Relaxed structures: P-3m1 BaMg2As2(0001) on P63/mmc MoTe2(0001)

7 cells of BaMg2As2(0001) on 12 of MoTe2(0001), with [5-4-10] along [1-100]; the film is strained by +3.9% and +3.9% in the plane and −2.1% along its normal. The learned potential PET-MAD placed the film on the substrate, for up to three pairs of terminations. DFT then relaxed up to 6 Å on each side of the interface, with the rest of the substrate held and the rest of the film rigid, and the same atoms of each slab alone.

The interface (42 As, 21 Ba, 42 Mg, 48 Mo and 96 Te atoms), relaxed in r2SCAN+rVV10:
249
Lattice="0 12.2831 0 -10.6375 -6.1415 0 0 0 61.44" pbc="T T F"
Te -8.87 -5.118 6.553
Te -7.097 -2.047 6.553
Te -3.551 -2.047 6.553
Te -8.87 1.024 6.553
Te -5.324 1.024 6.553
Te -1.778 1.024 6.553
Te -7.097 4.094 6.553
Te -3.551 4.094 6.553
Te -0.005 4.094 6.553
Te -5.324 7.165 6.553
Te -1.778 7.165 6.553
Te -0.005 10.236 6.553
Mo -7.099 -4.094 8.343
Mo -8.871 -1.023 8.343
Mo -5.326 -1.023 8.343
Mo -1.78 -1.023 8.343
Mo -7.099 2.048 8.343
Mo -3.553 2.048 8.343
Mo -0.007 2.048 8.343
Mo -8.871 5.119 8.343
Mo -5.326 5.119 8.343
Mo -1.78 5.119 8.343
Mo -3.553 8.19 8.343
Mo -0.007 8.19 8.343
Te -8.87 -5.118 10.137
Te -7.098 -2.047 10.137
Te -3.552 -2.047 10.137
Te -8.87 1.023 10.137
Te -5.325 1.024 10.137
Te -1.779 1.024 10.137
Te -7.098 4.094 10.137
Te -3.552 4.094 10.137
Te -0.006 4.094 10.137
Te -5.325 7.165 10.137
Te -1.779 7.165 10.137
Te -0.006 10.236 10.137
Te -7.092 -4.094 13.614
Te -8.865 -1.024 13.614
Te -5.319 -1.024 13.614
Te -1.773 -1.024 13.614
Te -7.092 2.047 13.614
Te -3.546 2.047 13.614
Te 0 2.047 13.614
Te -8.865 5.118 13.614
Te -5.319 5.118 13.614
Te -1.773 5.118 13.614
Te -3.546 8.189 13.614
Te 0 8.189 13.614
Mo -8.865 -5.118 15.41
Mo -7.092 -2.047 15.41
Mo -3.546 -2.047 15.41
Mo -8.865 1.024 15.41
Mo -5.319 1.024 15.41
Mo -1.773 1.024 15.41
Mo -7.092 4.094 15.41
Mo -3.546 4.094 15.41
Mo 0 4.094 15.41
Mo -5.319 7.165 15.41
Mo -1.773 7.165 15.41
Mo 0 10.236 15.41
Te -7.092 -4.094 17.205
Te -8.865 -1.024 17.205
Te -5.319 -1.024 17.205
Te -1.773 -1.024 17.205
Te -7.092 2.047 17.205
Te -3.546 2.047 17.205
Te 0 2.047 17.205
Te -8.865 5.118 17.205
Te -5.319 5.118 17.205
Te -1.773 5.118 17.205
Te -3.546 8.189 17.205
Te 0 8.189 17.205
Te -8.865 -5.118 20.734
Te -7.092 -2.047 20.734
Te -3.546 -2.047 20.734
Te -8.865 1.024 20.734
Te -5.319 1.024 20.734
Te -1.773 1.024 20.734
Te -7.092 4.094 20.734
Te -3.546 4.094 20.734
Te 0 4.094 20.734
Te -5.319 7.165 20.734
Te -1.773 7.165 20.734
Te 0 10.236 20.734
Mo -7.092 -4.094 22.53
Mo -8.865 -1.024 22.53
Mo -5.319 -1.024 22.53
Mo -1.773 -1.024 22.53
Mo -7.092 2.047 22.53
Mo -3.546 2.047 22.53
Mo 0 2.047 22.53
Mo -8.865 5.118 22.53
Mo -5.319 5.118 22.53
Mo -1.773 5.118 22.53
Mo -3.546 8.189 22.53
Mo 0 8.189 22.53
Te -8.865 -5.118 24.325
Te -7.092 -2.047 24.325
Te -3.546 -2.047 24.325
Te -8.865 1.024 24.325
Te -5.319 1.024 24.325
Te -1.773 1.024 24.325
Te -7.092 4.094 24.325
Te -3.546 4.094 24.325
Te 0 4.094 24.325
Te -5.319 7.165 24.325
Te -1.773 7.165 24.325
Te 0 10.236 24.325
Te -3.529 8.194 27.748
Te -10.624 -4.09 27.83
Te -7.103 -4.07 27.798
Te -8.856 -1.014 27.845
Te -5.308 -0.989 27.813
Te -10.595 2.042 27.817
Te -3.531 2.044 27.843
Te -8.847 5.126 27.844
Te -5.327 5.103 27.811
Te -1.761 5.091 27.8
Te -1.728 11.276 27.801
Te -7.078 2.052 27.881
Mo -5.307 7.186 29.544
Mo -3.515 10.235 29.549
Mo -8.852 -5.098 29.625
Mo -10.634 -2.052 29.627
Mo -7.062 -2.038 29.611
Mo -1.746 1.022 29.628
Mo -10.627 4.085 29.616
Mo -3.543 4.109 29.611
Mo -1.771 7.158 29.551
Mo -8.862 1.013 29.66
Mo -5.284 1.026 29.657
Mo -7.084 4.12 29.657
Te -3.533 8.192 31.322
Te -10.623 -4.09 31.446
Te -8.848 -1.06 31.43
Te -5.255 -1.053 31.402
Te -7.075 2.055 31.428
Te -3.497 2.073 31.432
Te -8.883 5.145 31.431
Te -1.776 5.14 31.396
Te -5.297 5.184 31.401
Te -7.05 8.198 31.392
Te -0.04 8.168 31.406
Te -1.768 11.24 31.398
Mg -8.585 -2.262 34.414
Mg -4.048 -1.397 34.423
Mg -7.052 2.091 34.431
Mg -2.511 2.944 34.414
Mg -10.056 5.597 34.414
Mg -5.531 6.437 34.427
Mg -0.935 7.38 34.422
As -1.984 0.337 35.011
As -9.567 2.984 35.05
As -5.019 3.825 35.048
As -0.466 4.726 35.014
As -8.064 7.357 35.014
As -3.504 8.235 35.021
As -6.565 -0.533 35.05
Ba -10.596 -4.048 37.125
Ba -6.042 -3.172 37.132
Ba -9.081 0.342 37.144
Ba -4.518 1.209 37.143
Ba -7.552 4.726 37.144
Ba -2.994 5.598 37.132
Ba -1.476 9.994 37.132
As -8.57 -2.294 39.18
As -4.011 -1.417 39.18
As -7.051 2.093 39.18
As -2.492 2.97 39.18
As -10.09 5.602 39.18
As -5.531 6.48 39.18
As -0.972 7.357 39.18
Mg -6.544 -0.54 39.963
Mg -1.985 0.337 39.963
Mg -9.584 2.969 39.963
Mg -5.025 3.847 39.963
Mg -0.466 4.724 39.963
Mg -8.064 7.356 39.963
Mg -3.505 8.233 39.963
Mg -8.569 -2.295 41.847
Mg -4.01 -1.418 41.847
Mg -7.049 2.092 41.847
Mg -2.491 2.969 41.847
Mg -10.089 5.601 41.847
Mg -5.53 6.478 41.847
Mg -0.971 7.356 41.847
As -6.543 -0.54 42.631
As -1.984 0.338 42.631
As -9.582 2.97 42.631
As -5.024 3.847 42.631
As -0.465 4.724 42.631
As -8.063 7.357 42.631
As -3.504 8.234 42.631
Ba -10.595 -4.049 44.688
Ba -6.036 -3.172 44.688
Ba -9.075 0.337 44.688
Ba -4.516 1.215 44.688
Ba -7.556 4.724 44.688
Ba -2.997 5.602 44.688
Ba -1.477 9.988 44.688
As -8.57 -2.294 46.745
As -4.011 -1.417 46.745
As -7.051 2.093 46.745
As -2.492 2.97 46.745
As -10.09 5.602 46.745
As -5.531 6.48 46.745
As -0.972 7.357 46.745
Mg -6.544 -0.54 47.528
Mg -1.985 0.337 47.528
Mg -9.584 2.969 47.528
Mg -5.025 3.847 47.528
Mg -0.466 4.724 47.528
Mg -8.064 7.356 47.528
Mg -3.505 8.233 47.528
Mg -8.569 -2.295 49.412
Mg -4.01 -1.418 49.412
Mg -7.049 2.092 49.412
Mg -2.491 2.969 49.412
Mg -10.089 5.601 49.412
Mg -5.53 6.478 49.412
Mg -0.971 7.356 49.412
As -6.543 -0.54 50.196
As -1.984 0.338 50.196
As -9.582 2.97 50.196
As -5.024 3.847 50.196
As -0.465 4.724 50.196
As -8.063 7.357 50.196
As -3.504 8.234 50.196
Ba -10.598 -4.048 52.235
Ba -6.039 -3.17 52.235
Ba -9.078 0.339 52.235
Ba -4.519 1.216 52.235
Ba -7.559 4.726 52.235
Ba -3 5.603 52.235
Ba -1.48 9.99 52.235
As -8.569 -2.292 54.364
As -4.01 -1.414 54.364
As -7.05 2.095 54.364
As -2.491 2.973 54.364
As -10.089 5.605 54.364
As -5.53 6.482 54.364
As -0.971 7.359 54.364
Mg -6.545 -0.535 54.885
Mg -1.986 0.343 54.885
Mg -9.585 2.975 54.885
Mg -5.026 3.852 54.885
Mg -0.467 4.73 54.885
Mg -8.065 7.362 54.885
Mg -3.506 8.239 54.885

The strained slab of P-3m1 BaMg2As2(0001) alone (42 As, 21 Ba and 42 Mg atoms), relaxed in r2SCAN+rVV10:
105
Lattice="0 12.2831 0 -10.6375 -6.1415 0 0 0 33.6" pbc="T T F"
Mg -8.571 -2.293 6.601
Mg -4.012 -1.416 6.601
Mg -7.051 2.094 6.601
Mg -2.492 2.971 6.601
Mg -10.09 5.603 6.601
Mg -5.531 6.48 6.601
Mg -0.973 7.358 6.601
As -6.543 -0.54 7.125
As -1.985 0.337 7.125
As -9.583 2.969 7.125
As -5.024 3.847 7.125
As -0.465 4.724 7.125
As -8.063 7.356 7.125
As -3.504 8.233 7.125
Ba -10.594 -4.049 9.253
Ba -6.035 -3.171 9.253
Ba -9.075 0.338 9.253
Ba -4.516 1.215 9.253
Ba -7.555 4.725 9.253
Ba -2.996 5.602 9.253
Ba -1.476 9.989 9.253
As -8.566 -2.296 11.294
As -4.007 -1.419 11.294
As -7.046 2.091 11.294
As -2.487 2.968 11.294
As -10.085 5.6 11.294
As -5.527 6.477 11.294
As -0.968 7.355 11.294
Mg -6.54 -0.542 12.077
Mg -1.981 0.335 12.077
Mg -9.579 2.967 12.077
Mg -5.02 3.844 12.077
Mg -0.461 4.722 12.077
Mg -8.06 7.354 12.077
Mg -3.501 8.231 12.077
Mg -8.565 -2.298 13.961
Mg -4.006 -1.42 13.961
Mg -7.045 2.089 13.961
Mg -2.486 2.967 13.961
Mg -10.085 5.599 13.961
Mg -5.526 6.476 13.961
Mg -0.967 7.353 13.961
As -6.539 -0.542 14.745
As -1.98 0.335 14.745
As -9.578 2.967 14.745
As -5.019 3.845 14.745
As -0.46 4.722 14.745
As -8.059 7.354 14.745
As -3.5 8.232 14.745
Ba -10.591 -4.052 16.802
Ba -6.032 -3.174 16.802
Ba -9.071 0.335 16.802
Ba -4.512 1.212 16.802
Ba -7.551 4.722 16.802
Ba -2.993 5.599 16.802
Ba -1.473 9.986 16.802
As -8.566 -2.296 18.859
As -4.007 -1.419 18.859
As -7.046 2.091 18.859
As -2.487 2.968 18.859
As -10.085 5.6 18.859
As -5.527 6.477 18.859
As -0.968 7.355 18.859
Mg -6.54 -0.542 19.642
Mg -1.981 0.335 19.642
Mg -9.579 2.967 19.642
Mg -5.02 3.844 19.642
Mg -0.461 4.722 19.642
Mg -8.06 7.354 19.642
Mg -3.501 8.231 19.642
Mg -8.565 -2.298 21.526
Mg -4.006 -1.42 21.526
Mg -7.045 2.089 21.526
Mg -2.486 2.967 21.526
Mg -10.085 5.599 21.526
Mg -5.526 6.476 21.526
Mg -0.967 7.353 21.526
As -6.539 -0.542 22.31
As -1.98 0.335 22.31
As -9.578 2.967 22.31
As -5.019 3.845 22.31
As -0.46 4.722 22.31
As -8.059 7.354 22.31
As -3.5 8.232 22.31
Ba -10.594 -4.05 24.349
Ba -6.035 -3.173 24.349
Ba -9.074 0.337 24.349
Ba -4.515 1.214 24.349
Ba -7.554 4.724 24.349
Ba -2.995 5.601 24.349
Ba -1.476 9.988 24.349
As -8.565 -2.294 26.478
As -4.006 -1.417 26.478
As -7.045 2.093 26.478
As -2.486 2.97 26.478
As -10.085 5.602 26.478
As -5.526 6.48 26.478
As -0.967 7.357 26.478
Mg -6.541 -0.537 26.999
Mg -1.982 0.34 26.999
Mg -9.58 2.973 26.999
Mg -5.021 3.85 26.999
Mg -0.463 4.727 26.999
Mg -8.061 7.359 26.999
Mg -3.502 8.237 26.999
